Relaxed structures: amorphous SiO2/HfO2 with an oxide layer of 75% Gd and 25% Nb

Each slab has the added oxide between SiO2 below and HfO2 above. Learned potentials melted, quenched and relaxed it. DFT then relaxed only its middle, for up to 12 steps.

A slab (Gd6Hf24Nb2O110Si24), relaxed in r2SCAN:
166
Lattice="10.5 0 0 0 10.5 0 0 0 29" pbc="T T F"
O 9.397 2.346 5.088
O 0.727 4.237 5.122
O 8.346 4.826 5.095
Si 9.644 3.925 5.49
O 1.41 1.772 5.558
O 10.32 10.194 5.579
O 6.551 6.678 5.702
O 3.377 3.662 5.765
Si 10.37 1.303 5.874
Si 1.814 3.294 5.968
O 2.364 9.515 6.083
Si 7.235 5.285 6.212
O 4.699 8.564 6.307
O 6.019 4.172 6.357
Si 0.819 9.331 6.534
O 4.219 6.012 6.627
Si 4.443 4.417 6.749
Si 5.361 7.169 6.694
O 0.429 7.787 6.862
O 9.6 4.135 7.077
Si 3.451 9.07 7.211
O 9.992 1.498 7.456
O 1.483 3.366 7.566
O 7.773 5.666 7.721
O 2.749 7.837 8.049
O 0.869 9.965 8.034
Si 0.24 4.218 8.195
Si 1.226 7.245 8.211
O 5.928 7.349 8.222
O 4.053 10.207 8.214
O 4.112 3.984 8.274
O 0.948 5.666 8.307
O 9.051 9.922 8.631
Si 10.428 0.563 8.709
Si 6.998 6.358 8.944
O 2.569 1.82 9.516
Si 3.361 0.34 9.607
O 0.182 3.375 9.604
Si 5.027 4.091 9.639
O 6.231 5.121 9.598
O 5.654 2.61 9.791
O 0.872 7.753 9.761
O 7.973 7.03 9.993
Si 8.666 10.233 10.147
O 7.293 0.575 10.204
O 9.992 0.828 10.248
O 2.256 9.918 10.298
Si 1.48 2.717 10.408
O 4.663 0.373 10.617
Si 5.998 1.337 10.682
O 4.285 4.61 10.967
Si 1.679 8.535 10.972
O 1.907 4.059 11.254
O 8.651 9.123 11.295
O 1.218 1.723 11.635
Si 8.114 7.561 11.556
O 2.968 7.798 11.562
O 6.239 1.735 12.242
Si 3.288 4.225 12.172
O 6.636 7.738 12.184
O 0.628 8.894 12.204
O 9.207 6.616 12.304
Gd 4.709 8.641 12.555
O 3.878 2.824 12.748
O 9.586 3.152 12.701
Si 0.316 2.094 12.913
Gd 0.294 5.258 12.963
O 2.822 5.307 13.249
Si 4.966 1.776 13.338
O 10.155 0.669 13.409
O 4.495 0.235 13.458
Si 0.385 9.674 13.626
O 1.316 2.915 13.889
O 1.882 9.944 14.145
Gd 8.08 2.33 14.264
O 5.805 2.352 14.586
O 3.931 8.318 14.603
O 0.597 6.287 14.881
O 10.042 8.97 14.865
Gd 3.187 6.317 15.302
O 7.783 6.591 15.292
Nb 3.399 10.169 15.311
O 3.284 1.67 15.356
O 8.205 0.469 15.53
O 9.855 2.995 15.49
O 5.211 5.339 15.459
Hf 1.411 2.604 15.862
O 7.443 4.042 15.868
Hf 9.613 7.109 15.903
Si 6.743 5.556 15.97
O 5.364 10.145 15.985
O 0.855 0.743 16.189
O 2.532 4.254 16.297
Gd 4.691 3.117 16.384
Hf 9.883 10.226 16.808
Nb 6.874 0.09 16.885
O 9.68 5.487 17.131
O 3.014 9.885 17.099
Hf 9.003 3.608 17.187
O 6.374 1.958 17.403
O 7.87 8.933 17.377
O 2.951 6.896 17.507
O 10.411 8.125 17.516
O 6.611 5.884 17.569
O 9.065 1.482 17.679
O 3.466 1.958 17.988
O 0.456 3.202 18.006
Gd 1.329 5.397 18.015
O 0.183 10.374 18.694
O 6.776 0.005 18.905
Hf 3.428 0.018 18.982
O 8.012 3.712 18.978
O 4.723 8.954 19.153
Hf 10.4 1.708 19.332
O 2.915 4.759 19.287
Hf 6.807 1.991 19.424
O 5.461 3.671 19.403
Hf 6.772 5.288 19.41
Hf 3.431 7.382 19.381
Hf 7.183 8.584 19.515
Hf 0.201 8.5 19.556
O 2.169 9.108 19.613
Hf 3.555 3.02 19.661
O 8.191 6.612 19.911
O 1.395 6.768 19.903
O 1.879 1.453 20.003
O 5.214 6.494 20.027
O 4.898 1.25 20.063
O 8.858 9.157 20.055
O 8.622 1.43 20.158
O 3.377 2.607 21.649
O 6.877 2.609 21.65
O 10.371 2.611 21.651
O 3.376 7.859 21.661
O 6.878 7.861 21.662
O 10.369 7.862 21.663
O 3.378 0.08 21.846
O 6.879 0.081 21.849
O 10.378 0.083 21.849
O 3.379 5.334 21.852
O 6.88 5.334 21.854
O 10.379 5.336 21.857
Hf 1.628 1.196 22.132
Hf 5.13 1.195 22.132
Hf 8.628 1.199 22.135
Hf 1.629 6.448 22.146
Hf 5.13 6.447 22.146
Hf 8.628 6.452 22.149
Hf 3.379 3.858 23.235
Hf 6.88 3.858 23.237
Hf 10.379 3.86 23.238
Hf 3.378 9.114 23.241
Hf 6.878 9.113 23.244
Hf 10.377 9.115 23.245
O 1.627 2.566 23.603
O 5.128 2.565 23.604
O 8.627 2.566 23.609
O 1.626 7.819 23.616
O 5.127 7.818 23.618
O 8.626 7.819 23.624
O 1.632 5.006 23.669
O 5.129 5.005 23.668
O 8.63 5.007 23.67
O 1.629 10.261 23.663
O 5.127 10.261 23.664
O 8.629 10.262 23.666

A slab (Gd6Hf24Nb2O110Si24), relaxed in r2SCAN:
166
Lattice="10.5 0 0 0 10.5 0 0 0 30" pbc="T T F"
O 9.19 0.723 5.497
O 6.332 1.3 5.477
O 3.861 0.31 5.64
O 1.359 10.039 5.723
O 3.289 8.157 5.904
O 3.444 5.372 6.056
Si 7.74 1.018 6.251
Si 4.929 1.329 6.33
Si 2.856 9.693 6.286
Si 10.483 0.13 6.369
O 4.402 2.863 6.41
Si 3.821 6.833 6.683
O 5.456 6.79 6.7
Si 3.469 4.04 7.006
O 7.414 4.981 6.97
O 7.447 10.14 7.033
O 1.947 3.514 7.056
O 8.003 7.577 7.066
O 0.426 1.409 7.239
O 7.867 2.301 7.238
O 9.841 3.925 7.204
O 9.927 9.384 7.242
Si 6.879 6.454 7.394
Si 0.567 2.962 7.63
Si 8.284 3.799 7.665
Si 8.409 9.022 7.671
O 5.157 0.792 7.864
O 3.045 9.826 7.916
O 3.082 6.84 8.161
O 3.98 4.497 8.511
O 5.314 8.679 8.684
Si 4.472 10.071 8.69
O 6.716 6.516 9.014
O 0.556 2.949 9.248
O 8.104 3.951 9.257
Si 3.409 5.808 9.333
O 8.279 9.181 9.263
Si 5.743 7.53 9.784
O 4.404 0.107 10.178
O 2.161 5.61 10.256
O 4.48 6.643 10.34
Si 0.319 2.892 10.834
Si 7.889 3.58 10.816
Si 8.126 8.802 10.845
O 6.54 8.184 11.052
O 9.089 7.532 11.248
O 7.325 2.172 11.251
O 9.482 3.681 11.377
O 0.298 1.395 11.516
O 6.941 4.705 11.54
O 1.589 3.576 11.612
Si 4.085 0.428 11.708
O 8.323 9.996 11.835
O 3.792 2.01 11.905
O 1.054 8.09 12.039
O 2.723 10.099 11.952
Gd 2.396 6.047 12.28
Si 10.129 7.31 12.454
Si 2.685 2.917 12.638
O 0.253 5.83 12.684
O 5.248 10.415 12.688
Si 1.861 9.194 12.946
Gd 7.312 0.965 13.051
Si 6.648 4.887 13.142
Si 0.399 1.19 13.156
O 3.308 4.263 13.251
O 5.385 5.963 13.409
Gd 5.529 8.283 13.533
O 1.753 2.027 13.627
O 0.748 10.165 13.609
O 8.002 5.443 13.772
O 2.941 8.276 13.784
O 9.607 1.852 13.864
O 9.659 7.859 13.884
O 6.082 3.569 13.962
Gd 9.764 4.261 14.054
O 7.206 9.276 14.345
Hf 4.486 4.792 15.007
O 6.926 1.102 15.341
Si 10.018 7.505 15.437
O 3.722 2.949 15.508
O 4.807 7.726 15.547
O 2.777 5.794 15.599
O 0.99 3.729 15.698
O 10.124 5.875 15.675
O 1.021 8.017 15.759
O 8.512 3.563 15.883
Nb 3.026 7.845 16.063
Nb 7.787 9.861 16.075
Si 2.288 2.869 16.24
O 8.74 8.052 16.283
O 9.462 0.269 16.397
Hf 6.568 2.777 16.366
O 5.905 4.72 16.353
O 1.493 1.461 16.505
Hf 9.796 2.223 16.793
O 2.934 9.452 17.026
Hf 1.244 5.435 17.206
Gd 8.398 5.531 17.467
O 6.646 9.557 17.47
O 7.967 2.064 17.709
O 2.552 3.666 17.687
O 2.834 6.873 17.847
O 10.222 4.061 17.872
O 10.366 6.773 17.949
Hf 1.645 0.102 18.019
O 5.417 2.334 18.017
O 0.052 1.613 18.716
O 7.031 6.763 18.736
O 2.993 1.011 18.98
O 7.16 4.173 19.095
O 0.348 9.603 19.22
Hf 3.614 2.832 19.352
Hf 6.956 2.193 19.471
O 1.444 5.415 19.477
Gd 6.809 8.816 19.524
O 7.873 0.285 19.715
O 4.443 4.959 19.729
Hf 0.013 3.818 19.843
Hf 3.202 6.566 19.843
Hf 10.393 7.133 19.874
O 9.305 5.42 19.979
Hf 6.338 5.608 20.114
Hf 9.756 0.472 20.152
O 1.776 2.964 20.447
O 5.063 7.548 20.368
O 5.231 2.531 20.504
O 8.89 2.562 20.455
O 1.739 7.789 20.497
O 8.751 8.174 20.465
O 3.415 1.278 22.07
O 6.918 1.278 22.069
O 10.419 1.277 22.068
O 3.416 6.527 22.073
O 6.915 6.529 22.073
O 10.419 6.528 22.072
O 3.417 3.8 22.265
O 6.917 3.8 22.264
O 10.416 3.799 22.261
O 6.916 9.049 22.266
O 10.417 9.049 22.263
O 3.42 9.052 22.262
Hf 1.666 2.682 22.553
Hf 5.166 2.683 22.554
Hf 8.667 2.682 22.553
Hf 1.668 7.932 22.556
Hf 5.166 7.931 22.559
Hf 8.667 7.932 22.558
Hf 10.418 0.017 23.649
Hf 3.418 0.017 23.651
Hf 6.918 0.015 23.652
Hf 3.416 5.266 23.654
Hf 6.917 5.266 23.652
Hf 10.417 5.265 23.651
O 1.666 1.306 24.026
O 5.168 1.3 24.021
O 8.667 1.302 24.022
O 1.667 6.556 24.029
O 5.164 6.551 24.029
O 8.667 6.553 24.026
O 1.664 4.114 24.08
O 5.168 4.111 24.083
O 8.667 4.112 24.081
O 1.668 9.366 24.079
O 5.166 9.36 24.088
O 8.668 9.362 24.084

A slab (Gd6Hf24Nb2O110Si24), relaxed in r2SCAN:
166
Lattice="10.5 0 0 0 10.5 0 0 0 29" pbc="T T F"
O 3.067 4.83 5.063
O 4.667 7.1 5.131
O 5.625 4.54 5.183
O 2.52 8.545 5.258
O 5.421 1.825 5.444
O 1.335 2.779 5.473
O 0.708 10.421 5.515
Si 4.436 5.567 5.577
O 0.04 7.7 5.593
O 4.965 9.688 5.576
O 9.241 5.176 5.703
O 7.597 3.036 5.942
Si 4.02 8.399 5.867
O 3.071 0.876 5.964
Si 5.995 3.208 6.048
Si 1.106 8.886 5.975
Si 1.522 1.25 6.078
Si 2.011 4.146 6.105
Si 4.64 0.647 6.209
Si 10.241 6.297 6.371
O 1.077 5.396 6.559
Si 8.636 4.002 6.673
O 4.352 5.691 7.198
O 9.753 3.099 7.414
O 2.792 3.655 7.458
O 3.855 8.33 7.497
O 1.115 1.322 7.623
O 5.402 3.393 7.572
O 1.316 8.785 7.602
O 5.012 0.699 7.793
O 7.817 4.798 7.829
O 9.558 6.74 7.79
Si 4.153 4.334 8.057
Si 10.461 2.067 8.431
Si 2.661 8.774 8.519
Si 8.626 5.834 8.759
O 3.073 10.203 9.161
Si 4.456 0.53 9.319
O 9.594 1.039 9.384
O 0.755 2.98 9.498
O 4.263 4.799 9.571
O 7.474 6.535 9.648
O 9.613 4.993 9.739
O 2.372 7.839 9.771
O 1.762 5.271 10.123
O 5.635 10.209 10.063
O 4.103 1.845 10.24
Si 0.457 4.331 10.31
Si 3.239 5.188 10.749
Si 9.463 0.523 10.951
Si 7.629 6.948 11.205
O 10.043 9.52 11.18
O 7.864 0.486 11.341
O 9.238 7.017 11.418
Si 2.577 7.843 11.369
O 7.094 8.461 11.402
Si 6.564 9.982 11.353
O 3.54 6.536 11.592
Si 3.791 2.409 11.763
O 3.579 4.057 11.839
O 0.442 3.947 11.865
O 10.213 1.475 12.011
O 3.341 9.129 11.952
O 1.166 7.657 12.128
Si 10.121 8.179 12.116
O 2.309 1.92 12.246
O 6.92 6.098 12.382
Si 0.803 2.537 12.634
O 5.104 2.358 12.696
O 5.781 10.184 12.735
Gd 5.481 4.61 13.546
O 9.586 8.273 13.634
Nb 3.964 9.33 13.786
O 0.664 2.873 14.165
O 5.041 7.898 14.158
Gd 6.418 1.204 14.253
Gd 7.284 7.502 14.308
O 7.001 3.313 14.432
O 4.154 0.638 14.591
O 2.379 8.982 14.643
O 3.821 3.716 14.916
O 6.478 5.71 15.243
O 6.904 9.685 15.303
Gd 0.578 8.018 15.453
Nb 3.721 2.143 15.815
Gd 0.452 3.952 16.032
O 9.139 5.325 15.978
O 1.642 6.287 16.144
Hf 7.575 4.148 16.175
O 8.822 8.298 16.216
O 1.975 1.775 16.353
O 5.599 1.759 16.353
O 9.026 2.655 16.37
Si 7.607 9.271 16.68
O 7.782 0.019 17.735
O 6.824 8.233 17.707
O 0.527 8.104 17.755
O 3.774 2.796 17.902
O 7.084 5.395 17.954
Gd 9.098 6.679 17.977
O 3.814 7.978 17.979
O 0.268 0.33 18.139
O 0.418 2.829 18.079
O 7.207 2.761 18.087
O 0.403 5.397 18.145
O 3.859 5.492 18.079
Hf 2.081 6.716 18.137
O 3.777 0.316 18.182
Hf 9.152 1.708 18.188
Hf 2.006 1.508 18.45
Hf 5.457 1.667 18.41
Hf 5.425 6.804 18.429
O 9.006 8.307 19.532
Hf 0.291 9.348 19.506
Hf 3.744 4.188 19.607
Hf 7.297 4.168 19.634
Hf 3.734 9.315 19.555
Hf 7.348 9.434 19.644
O 9.055 3.023 19.728
Hf 0.315 4.152 19.664
O 2.016 8.225 19.726
O 5.745 0.321 19.92
O 2.104 2.977 19.869
O 5.458 3.065 19.851
O 5.547 8.25 19.864
O 8.926 0.324 20.035
O 2.087 5.532 20.02
O 8.974 5.494 20.021
O 2.015 0.218 20.055
O 5.551 5.574 20.06
O 0.291 4.385 21.694
O 3.789 4.383 21.695
O 7.288 4.384 21.694
O 0.29 9.635 21.692
O 3.789 9.633 21.693
O 7.29 9.634 21.691
O 0.292 1.662 21.887
O 3.791 1.661 21.888
O 7.29 1.66 21.886
O 0.291 6.911 21.887
O 3.79 6.91 21.89
O 7.291 6.91 21.886
Hf 2.04 0.548 22.177
Hf 5.54 0.548 22.176
Hf 9.041 0.548 22.175
Hf 2.04 5.797 22.179
Hf 5.54 5.797 22.178
Hf 9.041 5.797 22.178
Hf 0.291 3.133 23.276
Hf 3.791 3.132 23.278
Hf 7.291 3.132 23.277
Hf 0.291 8.384 23.277
Hf 3.792 8.383 23.278
Hf 7.291 8.383 23.274
O 5.541 9.678 23.65
O 9.039 9.677 23.648
O 2.042 1.986 23.701
O 5.541 1.987 23.701
O 9.04 1.986 23.7
O 2.038 4.428 23.654
O 5.54 4.429 23.653
O 9.04 4.426 23.65
O 2.04 7.237 23.703
O 5.542 7.238 23.701
O 9.041 7.236 23.702
O 2.038 9.678 23.651

A slab (Gd6Hf24Nb2O110Si24), relaxed in r2SCAN:
166
Lattice="10.5 0 0 0 10.5 0 0 0 29" pbc="T T F"
O 4.816 9.271 5.025
O 5.303 1.534 5.151
O 2.946 6.941 5.248
O 7.318 10.379 5.236
O 1.127 8.597 5.339
O 5.71 4.229 5.452
Si 5.718 0.02 5.599
O 1.994 0.681 5.668
O 5.503 6.865 5.733
Si 4.252 7.87 5.741
O 0.053 6.23 5.815
Si 1.434 7.113 5.934
O 9.991 10.393 5.942
Si 5.011 2.874 6.033
O 3.381 3.003 5.999
O 7.854 5.862 5.951
O 0.699 2.908 6.109
Si 8.499 0.38 6.248
O 8.59 2.023 6.226
Si 6.28 5.552 6.239
Si 1.025 9.971 6.167
Si 2.096 2.129 6.424
Si 9.253 5.872 6.783
Si 9.8 2.844 6.956
O 5.594 0.103 7.222
O 3.852 8.416 7.208
O 9.397 4.352 7.322
O 5.571 2.79 7.578
O 1.685 7.072 7.553
O 1.512 9.627 7.697
O 8.112 10.235 7.691
O 6.005 5.307 7.84
O 2.183 1.842 8.029
O 9.069 6.907 8.047
Si 2.499 8.381 8.089
O 10.091 1.973 8.292
Si 6.66 10.375 8.404
Si 5.738 3.947 8.717
O 6.851 8.758 8.947
Si 0.955 1.696 9.155
Si 8.296 7.914 9.188
O 6.483 0.981 9.538
O 2.826 8.292 9.625
O 9.373 8.949 9.785
O 0.75 0.297 9.899
O 5.86 3.517 10.182
O 1.198 2.851 10.255
O 7.942 6.749 10.273
Si 10.347 9.771 10.822
Si 6.332 1.941 10.88
Si 2.401 8.124 11.2
O 0.878 8.648 11.394
O 7.715 2.294 11.535
O 2.371 6.523 11.511
O 5.113 1.469 11.754
Si 1.475 2.848 11.866
Si 7.69 6.781 11.858
O 9.617 0.053 12.003
O 2.608 3.987 12.134
O 6.191 6.222 12.109
O 3.448 8.902 12.083
O 1.878 1.419 12.409
O 0.081 3.367 12.624
O 7.967 8.171 12.585
Si 2.602 5.493 12.722
O 8.724 5.732 12.69
Gd 3.679 0.347 12.903
Gd 8.943 1.697 13.184
O 3.983 5.787 13.492
Si 5.609 5.769 13.559
O 6.054 4.244 13.812
Nb 9.991 4.905 13.842
O 1.346 5.567 13.787
O 6.912 1.577 14.323
O 3.676 1.913 14.723
O 6.188 6.755 14.736
Gd 8.305 7.863 14.652
O 9.249 3.604 14.935
Hf 5.482 2.814 15.006
O 3.992 9.712 14.989
O 9.729 6.193 15.327
O 9.243 0.858 15.576
O 6.993 9.325 15.58
O 3.191 6.985 15.802
O 10.151 8.91 15.751
O 1.445 0.367 15.916
Hf 7.215 0.658 16.093
O 4.509 4.294 16.148
Nb 3.411 0.576 16.19
Gd 5.164 8.169 16.298
Si 10.429 10.446 16.251
O 5.306 1.151 16.457
Si 3.534 5.566 16.462
Gd 0.877 7.073 16.543
O 6.782 3.073 16.724
O 2.077 4.977 16.822
Gd 8.816 3.868 17.291
O 3.846 9.506 17.549
O 0.162 2.631 17.837
O 4.467 6.077 17.757
O 10.158 0.008 17.899
O 3.077 1.487 17.962
O 7.062 7.95 18.044
O 7.346 0.18 18.066
Hf 5.522 4.146 18.071
O 10.423 5.318 18.093
O 7.14 5.243 18.158
O 10.208 7.877 18.241
Hf 1.447 3.984 18.496
Hf 8.638 9.074 18.612
O 3.484 4.006 18.944
O 2.351 7.622 19.046
O 8.597 2.437 19.292
O 5.538 2.577 19.352
Hf 3.514 9.238 19.443
Hf 10.406 1.379 19.462
Hf 6.898 6.66 19.64
Hf 7.022 1.284 19.68
Hf 3.554 6.162 19.683
Hf 10.207 6.52 19.734
Hf 3.516 1.964 19.773
O 4.9 7.755 19.84
O 1.534 2.563 19.99
O 4.988 0.168 20.117
O 5.386 5.23 20.134
O 1.573 5.357 20.129
O 8.566 7.839 20.148
O 1.96 10.45 20.112
O 8.778 0.015 20.165
O 8.677 5.355 20.199
O 3.453 1.246 21.78
O 6.949 1.242 21.781
O 10.453 1.241 21.786
O 3.455 6.495 21.787
O 6.951 6.492 21.79
O 10.45 6.491 21.79
O 3.448 3.969 21.982
O 6.949 3.967 21.981
O 10.454 3.964 21.981
O 3.449 9.22 21.985
O 6.952 9.214 21.98
O 10.45 9.216 21.977
Hf 1.7 5.08 22.274
Hf 5.199 5.082 22.275
Hf 8.702 5.081 22.272
Hf 1.699 10.332 22.267
Hf 5.202 10.329 22.268
Hf 8.7 10.33 22.267
Hf 3.45 2.492 23.367
Hf 6.949 2.494 23.365
Hf 10.451 2.495 23.368
Hf 3.45 7.745 23.372
Hf 6.951 7.743 23.372
Hf 10.451 7.747 23.369
O 1.708 1.199 23.74
O 5.202 1.199 23.739
O 8.693 1.202 23.737
O 5.201 6.449 23.749
O 1.707 6.452 23.744
O 8.702 6.451 23.745
O 1.699 3.639 23.8
O 5.196 3.639 23.796
O 8.702 3.641 23.792
O 1.696 8.892 23.794
O 5.202 8.889 23.793
O 8.701 8.893 23.793

A slab (Gd6Hf24Nb2O110Si24), relaxed in r2SCAN:
166
Lattice="10.5 0 0 0 10.5 0 0 0 29" pbc="T T F"
O 3.835 1.949 5.102
O 5.42 7.312 5.101
O 4.566 9.791 5.184
O 4.214 4.76 5.349
O 7.179 9.641 5.263
O 2.009 0.063 5.536
O 2.869 7.014 5.64
O 0.617 8.298 5.593
O 9.753 10.49 5.594
Si 3.579 0.453 5.745
O 0.619 5.64 5.728
Si 5.799 8.831 5.667
Si 4.319 6.324 5.844
Si 3.627 3.347 5.948
O 7.817 1.751 5.952
Si 8.202 0.136 6.074
O 2.006 3.444 6.126
Si 0.658 9.84 6.09
O 9.778 3.491 6.236
Si 1.352 7.005 6.189
Si 0.667 4.243 6.558
Si 8.435 2.931 6.936
O 3.978 0.544 7.323
O 4.425 3.103 7.344
O 5.976 8.555 7.26
O 4.625 6.351 7.447
O 7.401 4.099 7.459
O 0.725 9.852 7.699
O 8.092 10.269 7.669
O 1.272 7.04 7.822
Si 4.677 1.736 8.182
O 0.771 4.534 8.157
O 8.822 2.155 8.303
Si 5.634 7.336 8.273
O 6.238 1.427 8.506
Si 7.788 0.97 8.717
O 6.863 6.361 8.723
Si 7.16 4.746 8.935
Si 0.572 6.02 8.91
Si 1.206 10.149 9.252
O 1.799 1.167 9.423
O 4.972 8.146 9.527
O 9.77 6.759 9.587
O 2.298 8.946 9.642
O 4.194 1.825 9.677
O 8.527 4.383 9.719
O 6.015 4.094 9.904
O 3.514 6.287 10.122
Si 3.466 7.954 10.237
O 8.032 0.61 10.254
O 1.204 5.725 10.35
O 10.482 10.256 10.341
Si 2.796 2.011 10.406
O 2.613 3.619 10.53
Si 2.587 5.184 10.949
Si 9.421 0.744 11.122
O 9.824 2.378 11.132
Si 8.985 3.792 11.166
Si 9.648 6.713 11.29
Si 6.054 3.946 11.558
O 8.208 7.396 11.628
O 9.643 5.105 11.83
Gd 6.004 7.413 11.779
O 3.74 8.235 11.78
O 2.958 1.343 11.854
O 7.586 3.348 11.947
O 5.122 2.819 12.203
O 5.84 5.358 12.206
O 0.133 7.582 12.244
O 2.627 5.425 12.524
O 9.01 0.283 12.607
Si 4.131 1.696 12.969
O 5.258 0.564 13.259
Gd 2.151 7.705 13.35
O 6.528 8.36 13.532
Gd 8.684 8.695 13.643
Gd 7.263 1.615 13.733
O 2.781 9.942 13.915
O 3.391 2.359 14.208
Gd 2.087 4.161 14.363
O 1.356 6.245 14.856
O 3.827 7.618 14.891
Gd 5.164 9.442 14.914
O 10.491 3.902 14.974
O 0.459 8.883 15.005
O 7.47 10.273 15.008
O 0.787 1.515 15.236
Nb 1.681 10.356 15.325
O 5.961 2.047 15.493
O 8.839 7.218 15.458
O 8.716 1.95 15.631
Si 10.186 2.61 15.848
O 3.715 4.744 15.828
O 6.81 4.738 15.869
Hf 0.354 7.132 16.192
O 5.984 7.448 16.32
Nb 7.458 6.335 16.527
Hf 5.211 3.537 16.642
Hf 3.932 6.661 16.599
Hf 7.273 0.835 16.73
O 2.814 10.051 16.718
O 5.592 10.256 17.067
O 2.114 7.393 17.221
O 0.071 2.747 17.419
O 10.109 6.02 17.594
O 6.878 2.64 17.73
O 5.025 5.358 17.837
O 0.428 9.648 18.072
O 4.103 2.703 18.186
O 7.788 10.086 18.325
O 7.554 6.231 18.434
O 4.356 7.901 18.463
Hf 2.355 8.95 18.561
Hf 5.678 9.69 18.986
O 3.759 10.407 19.247
Hf 0.184 2.828 19.367
Hf 5.736 6.3 19.408
Hf 9.512 9.762 19.416
Hf 7.512 2.792 19.536
O 8.978 4.132 19.507
Hf 9.779 6.023 19.513
O 9.112 1.465 19.61
O 9.19 7.909 19.718
Hf 3.796 1.801 19.799
O 6.048 1.146 19.927
O 1.682 1.495 19.88
O 0.95 4.619 19.93
O 6.355 4.45 20.033
O 1.465 8.056 20
O 6.42 8.109 19.987
O 5.089 2.818 21.576
O 10.343 2.802 21.578
O 5.092 6.308 21.576
O 10.347 6.305 21.579
O 5.09 9.805 21.569
O 10.34 9.811 21.572
O 2.367 2.812 21.776
O 7.617 2.811 21.771
O 2.37 6.309 21.772
O 7.622 6.306 21.766
O 2.367 9.81 21.764
O 7.614 9.807 21.775
Hf 1.252 1.059 22.058
Hf 6.505 1.06 22.058
Hf 1.254 4.56 22.064
Hf 6.501 4.56 22.061
Hf 1.255 8.06 22.056
Hf 6.504 8.055 22.057
Hf 3.838 2.811 23.162
Hf 9.088 2.807 23.16
Hf 3.84 6.31 23.162
Hf 9.088 6.305 23.159
Hf 3.838 9.809 23.152
Hf 9.091 9.806 23.157
O 5.131 1.061 23.524
O 10.382 1.055 23.532
O 5.132 4.562 23.536
O 10.381 4.555 23.533
O 5.132 8.06 23.529
O 10.382 8.062 23.526
O 2.691 1.058 23.583
O 7.942 1.06 23.585
O 2.691 4.563 23.593
O 7.94 4.56 23.587
O 2.691 8.063 23.583
O 7.941 8.052 23.585
